Relaxed crystal structures

Mg3Zn2O5 (R-3m), relaxed in r2SCAN:
{"group": "R-3m", "cell": {"a": 2.992, "c": 36.534}, "sites": [["Mg", "3a", 0, 0, 0], ["Mg", "6c", 0, 0, 0.1998], ["Zn", "6c", 0, 0, 0.4002], ["O", "6c", 0, 0, 0.1013], ["O", "6c", 0, 0, 0.301], ["O", "3b", 0, 0, 0.5]]}

Rb2ZnSnO4 (C2221), relaxed in r2SCAN:
{"group": "C222_1", "cell": {"a": 8.204, "b": 8.219, "c": 8.691}, "sites": [["Rb", "4a", 0.7448, 0, 0], ["Rb", "4b", 0, 0.7726, 0.25], ["Zn", "4b", 0, 0.2145, 0.25], ["Sn", "4a", 0.293, 0, 0], ["O", "8c", 0.1782, 0.0644, 0.1873], ["O", "8c", 0.4374, 0.1815, 0.9421]]}

Rb2ZnSnO4 (Pca21), relaxed in r2SCAN:
{"group": "Pca2_1", "cell": {"a": 11.69, "b": 5.826, "c": 16.865}, "sites": [["Rb", "4a", 0.0198, 0.5036, 0.064], ["Rb", "4a", 0.9855, 0.9925, 0.9402], ["Rb", "4a", 0.2663, 0.5578, 0.1854], ["Rb", "4a", 0.7354, 0.9478, 0.8174], ["Zn", "4a", 0.007, 0.0107, 0.1903], ["Zn", "4a", 0.7379, 0.4608, 0.9371], ["Sn", "4a", 0.9911, 0.4893, 0.8127], ["Sn", "4a", 0.2621, 0.0414, 0.0659], ["O", "4a", 0.3007, 0.3398, 0.0195], ["O", "4a", 0.698, 0.1625, 0.985], ["O", "4a", 0.4067, 0.9042, 0.1016], ["O", "4a", 0.5909, 0.5959, 0.9016], ["O", "4a", 0.1647, 0.0867, 0.159], ["O", "4a", 0.8318, 0.4235, 0.8419], ["O", "4a", 0.9799, 0.1868, 0.2881], ["O", "4a", 0.0262, 0.3113, 0.7169]]}

MgZn2O3 (P21/c), relaxed in r2SCAN:
{"group": "P2_1/n", "cell": {"a": 5.506, "b": 5.521, "c": 9.756, "beta": 89.96}, "sites": [["Mg", "4e", 0.3225, 0.3239, 0.8338], ["Zn", "4e", 0.3205, 0.3142, 0.1667], ["Zn", "4e", 0.3199, 0.3183, 0.5006], ["O", "4e", 0.3174, 0.6816, 0.1662], ["O", "4e", 0.3146, 0.6828, 0.501], ["O", "4e", 0.3136, 0.6821, 0.8316]]}

MgZn2O3 (P61), relaxed in r2SCAN:
{"group": "P6_1", "cell": {"a": 5.621, "c": 15.555}, "sites": [["Mg", "6a", 0.3349, -0.0019, 0], ["Zn", "6a", 0.0007, 0.3344, 0.0006], ["Zn", "6a", 0.6713, 0.6682, 0], ["O", "6a", 0.3357, 0.004, 0.1264], ["O", "6a", 0.0035, 0.3352, 0.1287], ["O", "6a", 0.6672, 0.6675, 0.1277]]}

Mg4Zn7O11 (Cc), relaxed in r2SCAN:
{"group": "Cc", "cell": {"a": 10.863, "b": 5.619, "c": 17.034, "beta": 90.18}, "sites": [["Mg", "4a", 0, 0.0802, 0], ["Mg", "4a", 0.1355, 0.5811, 0.2727], ["Mg", "4a", 0.2728, 0.0846, 0.5458], ["Mg", "4a", 0.4087, 0.5834, 0.818], ["Zn", "4a", 0.0451, 0.5845, 0.091], ["Zn", "4a", 0.089, 0.0832, 0.181], ["Zn", "4a", 0.1806, 0.0855, 0.3635], ["Zn", "4a", 0.2255, 0.5807, 0.4544], ["Zn", "4a", 0.3171, 0.5832, 0.6353], ["Zn", "4a", 0.3622, 0.0808, 0.7277], ["Zn", "4a", 0.4526, 0.0853, 0.9084], ["O", "4a", 0.827, 0.0849, 0.0339], ["O", "4a", 0.8705, 0.5827, 0.1253], ["O", "4a", 0.9147, 0.0832, 0.2169], ["O", "4a", 0.9628, 0.5853, 0.3072], ["O", "4a", 0.0062, 0.0815, 0.3983], ["O", "4a", 0.0507, 0.5853, 0.4892], ["O", "4a", 0.0998, 0.0829, 0.5793], ["O", "4a", 0.1434, 0.5831, 0.6713], ["O", "4a", 0.187, 0.0853, 0.762], ["O", "4a", 0.2357, 0.5822, 0.8519], ["O", "4a", 0.2783, 0.0827, 0.9446]]}

Mg4Zn7O11 (Cc), relaxed in r2SCAN:
{"group": "Cc", "cell": {"a": 22.922, "b": 5.619, "c": 8.295, "beta": 103.29}, "sites": [["Mg", "4a", 0, 0.3302, 0], ["Mg", "4a", 0.1365, 0.8341, 0.5464], ["Mg", "4a", 0.2728, 0.3345, 0.0914], ["Mg", "4a", 0.409, 0.8338, 0.6355], ["Zn", "4a", 0.0449, 0.835, 0.1815], ["Zn", "4a", 0.0897, 0.3312, 0.3632], ["Zn", "4a", 0.1808, 0.3362, 0.7268], ["Zn", "4a", 0.2265, 0.8317, 0.9081], ["Zn", "4a", 0.317, 0.8357, 0.2716], ["Zn", "4a", 0.3634, 0.3301, 0.4538], ["Zn", "4a", 0.4533, 0.3353, 0.816], ["O", "4a", 0.9307, 0.3352, 0.1027], ["O", "4a", 0.975, 0.8313, 0.2859], ["O", "4a", 0.0197, 0.3351, 0.4678], ["O", "4a", 0.0669, 0.8327, 0.6477], ["O", "4a", 0.1113, 0.3329, 0.8335], ["O", "4a", 0.1569, 0.8336, 0.0133], ["O", "4a", 0.2032, 0.3321, 0.1927], ["O", "4a", 0.2475, 0.8319, 0.3783], ["O", "4a", 0.2935, 0.3337, 0.5581], ["O", "4a", 0.3395, 0.8325, 0.7376], ["O", "4a", 0.3837, 0.3326, 0.9228]]}

Mg4Zn7O11 (R-3m), relaxed in r2SCAN:
{"group": "R-3m", "cell": {"a": 3.005, "c": 80.713}, "sites": [["Zn", "3a", 0, 0, 0], ["Zn", "6c", 0, 0, 0.091], ["Zn", "6c", 0, 0, 0.182], ["Zn", "6c", 0, 0, 0.273], ["Mg", "6c", 0, 0, 0.3635], ["Mg", "6c", 0, 0, 0.4545], ["O", "6c", 0, 0, 0.0448], ["O", "6c", 0, 0, 0.1358], ["O", "6c", 0, 0, 0.2268], ["O", "6c", 0, 0, 0.3178], ["O", "6c", 0, 0, 0.409], ["O", "3b", 0, 0, 0.5]]}
